Relaxed structures: P63/mmc Tb(10-10) on I4/mmm Ba2ZrO4(001)

5 cells of Tb(10-10) on 6 of Ba2ZrO4(001), with [2-423] along [2-10]; the film is strained by +2.9% and −0.4% in the plane and −0.9% along its normal. The learned potential PET-MAD placed the film on the substrate, for up to three pairs of terminations. DFT then relaxed up to 6 Å on each side of the interface, with the rest of the substrate held and the rest of the film rigid, and the same atoms of each slab alone.

The interface (Ba36O72Tb40Zr18), relaxed in r2SCAN+rVV10:
166
Lattice="4.1816 8.3632 0 -8.3632 8.3632 0 0 0 44.8" pbc="T T F"
O -0.012 4.186 7.124
O -4.193 8.367 7.124
O -0.012 8.367 7.124
O 4.17 8.367 7.124
O -4.193 12.549 7.124
O -0.012 12.549 7.124
Ba -2.087 2.093 7.242
Ba -6.269 6.275 7.242
Ba -2.087 6.275 7.242
Ba 2.094 6.275 7.242
Ba -6.269 10.457 7.242
Ba -2.087 10.457 7.242
Zr -0.003 0.002 9.188
O -0.007 2.093 9.194
Zr -4.185 4.184 9.188
O -2.096 4.179 9.192
Zr -0.003 4.184 9.188
O 2.086 4.179 9.192
O -4.188 6.275 9.194
O -0.007 6.275 9.194
O -6.277 8.36 9.192
Zr -4.185 8.366 9.188
O -2.095 8.36 9.192
Zr -0.003 8.366 9.188
O 2.086 8.36 9.192
O -4.188 10.457 9.194
O -0.007 10.457 9.194
Zr -4.185 12.547 9.188
O -2.095 12.542 9.192
O -4.188 14.638 9.194
Ba -2.094 6.273 11.197
Ba 2.088 6.273 11.197
Ba -6.276 10.454 11.197
Ba -2.094 10.454 11.197
Ba 2.088 10.454 11.197
Ba -2.094 14.636 11.197
O -0.005 0.008 11.339
O -4.187 4.19 11.339
O -0.005 4.19 11.339
O -4.187 8.371 11.339
O -0.006 8.371 11.339
O -4.187 12.553 11.339
O -2.091 2.091 13.802
O -6.272 6.272 13.802
O -2.091 6.272 13.802
O 2.091 6.272 13.802
O -6.272 10.454 13.802
O -2.091 10.454 13.802
Ba 0 0 13.938
Ba -4.182 4.182 13.938
Ba 0 4.182 13.938
Ba -4.182 8.363 13.938
Ba 0 8.363 13.938
Ba -4.182 12.545 13.938
Zr -2.091 2.091 15.92
O 0 2.091 15.92
O -2.091 4.182 15.92
O 2.091 4.182 15.92
Zr -6.272 6.272 15.92
O -4.182 6.272 15.92
Zr -2.091 6.272 15.92
O 0 6.272 15.92
Zr 2.091 6.272 15.92
O -6.272 8.363 15.92
O -2.091 8.363 15.92
O 2.091 8.363 15.92
Zr -6.272 10.454 15.92
O -4.182 10.454 15.92
Zr -2.091 10.454 15.92
O 0 10.454 15.92
O -2.091 12.545 15.92
O -4.182 14.636 15.92
Ba 0 0 17.903
Ba -4.182 4.182 17.903
Ba 0 4.182 17.903
Ba -4.182 8.363 17.903
Ba 0 8.363 17.903
Ba -4.182 12.545 17.903
O -2.091 2.091 18.039
O -6.272 6.272 18.039
O -2.091 6.272 18.039
O 2.091 6.272 18.039
O -6.272 10.454 18.039
O -2.091 10.454 18.039
O -4.146 4.183 20.526
O -0.012 4.167 20.543
O -4.202 8.385 20.545
O 0.023 8.36 20.542
O -4.181 12.557 20.527
O 4.164 8.369 20.57
Ba -2.085 2.088 20.678
Ba -6.278 6.293 20.659
Ba -2.08 6.263 20.663
Ba 2.087 6.288 20.673
Ba -6.274 10.448 20.662
Ba -2.096 10.452 20.66
Zr 0.014 4.171 22.639
O -4.18 6.278 22.621
O 0.008 6.266 22.643
Zr -4.172 8.358 22.635
O -2.101 8.359 22.619
Zr -0.011 8.364 22.643
O -0.011 10.458 22.648
O -6.262 12.542 22.62
Zr 0 12.542 22.611
Zr -4.187 12.564 22.611
O -2.092 12.561 22.597
Zr -0.008 0.022 22.669
O 0.019 2.09 22.661
O -2.084 4.168 22.685
O -6.272 8.37 22.655
O 2.088 8.383 22.718
O -4.187 10.46 22.659
O -4.187 14.651 22.659
Ba -2.075 6.186 24.607
Ba -6.295 6.31 24.555
Ba -6.205 10.442 24.591
Ba -2.11 10.484 24.592
Ba 2.072 6.348 24.674
Ba 2.037 10.438 24.749
O 0.105 4.138 24.79
O -4.239 4.25 24.762
O -4.221 8.348 24.842
O -0.1 8.344 24.773
O -4.153 12.572 24.782
O -8.276 8.378 24.875
Tb -4.424 4.452 26.937
Tb 0.359 3.96 26.963
Tb -0.451 8.263 26.977
Tb -4.118 12.697 26.975
Tb -4.249 8.317 27.086
Tb -8.123 8.382 27.133
Tb 1.736 10.455 28.411
Tb -1.759 5.607 28.593
Tb 1.92 6.648 28.57
Tb -2.053 10.626 28.608
Tb -2.135 14.208 29.781
Tb -0.151 2.442 30.312
Tb -5.247 12.283 30.279
Tb -2.868 7.724 30.558
Tb 0.282 8.896 30.604
Tb -3.35 4.143 31.2
Tb 3.438 7.459 31.305
Tb -5.768 9.103 31.337
Tb 0.063 5.673 31.39
Tb -2.426 10.987 31.609
Tb 1.306 3.312 33.46
Tb -4.549 6.658 33.46
Tb -1.203 8.33 33.46
Tb 2.142 10.003 33.46
Tb -3.712 13.348 33.46
Tb -1.627 4.984 34.479
Tb 1.719 6.656 34.479
Tb -7.481 8.329 34.479
Tb -4.136 10.002 34.479
Tb -0.79 11.674 34.479
Tb -0.377 2.469 36.468
Tb -2.886 7.486 36.468
Tb 0.46 9.159 36.468
Tb -5.394 12.504 36.468
Tb -2.049 14.177 36.468
Tb -3.304 4.143 37.497
Tb 0.042 5.816 37.497
Tb 3.387 7.488 37.497
Tb -5.812 9.161 37.497
Tb -2.467 10.834 37.497

The strained slab of P63/mmc Tb(10-10) alone (Tb40), relaxed in r2SCAN+rVV10:
40
Lattice="4.1816 8.3632 0 -8.3632 8.3632 0 0 0 24" pbc="T T F"
Tb 1.296 3.326 6.903
Tb -4.559 6.672 6.903
Tb -1.214 8.347 6.903
Tb 2.131 10.019 6.903
Tb -3.722 13.362 6.902
Tb -1.632 5 7.959
Tb 1.713 6.673 7.957
Tb -7.487 8.345 7.959
Tb -4.142 10.019 7.959
Tb -0.796 11.69 7.96
Tb -0.378 2.491 9.882
Tb -2.886 7.511 9.881
Tb 0.461 9.183 9.882
Tb -5.395 12.53 9.882
Tb -2.05 14.201 9.882
Tb -3.306 4.165 10.911
Tb 0.04 5.837 10.911
Tb 3.385 7.509 10.912
Tb -5.815 9.183 10.912
Tb -2.469 10.855 10.912
Tb 1.299 3.332 13.093
Tb -4.555 6.678 13.093
Tb -1.21 8.35 13.093
Tb 2.135 10.023 13.093
Tb -3.719 13.368 13.093
Tb -1.633 5.004 14.113
Tb 1.712 6.676 14.113
Tb -7.488 8.349 14.113
Tb -4.142 10.022 14.113
Tb -0.797 11.694 14.113
Tb -0.383 2.488 16.101
Tb -2.892 7.506 16.101
Tb 0.453 9.179 16.101
Tb -5.401 12.524 16.101
Tb -2.056 14.197 16.101
Tb -3.31 4.163 17.131
Tb 0.035 5.836 17.131
Tb 3.381 7.508 17.131
Tb -5.819 9.181 17.131
Tb -2.474 10.854 17.131
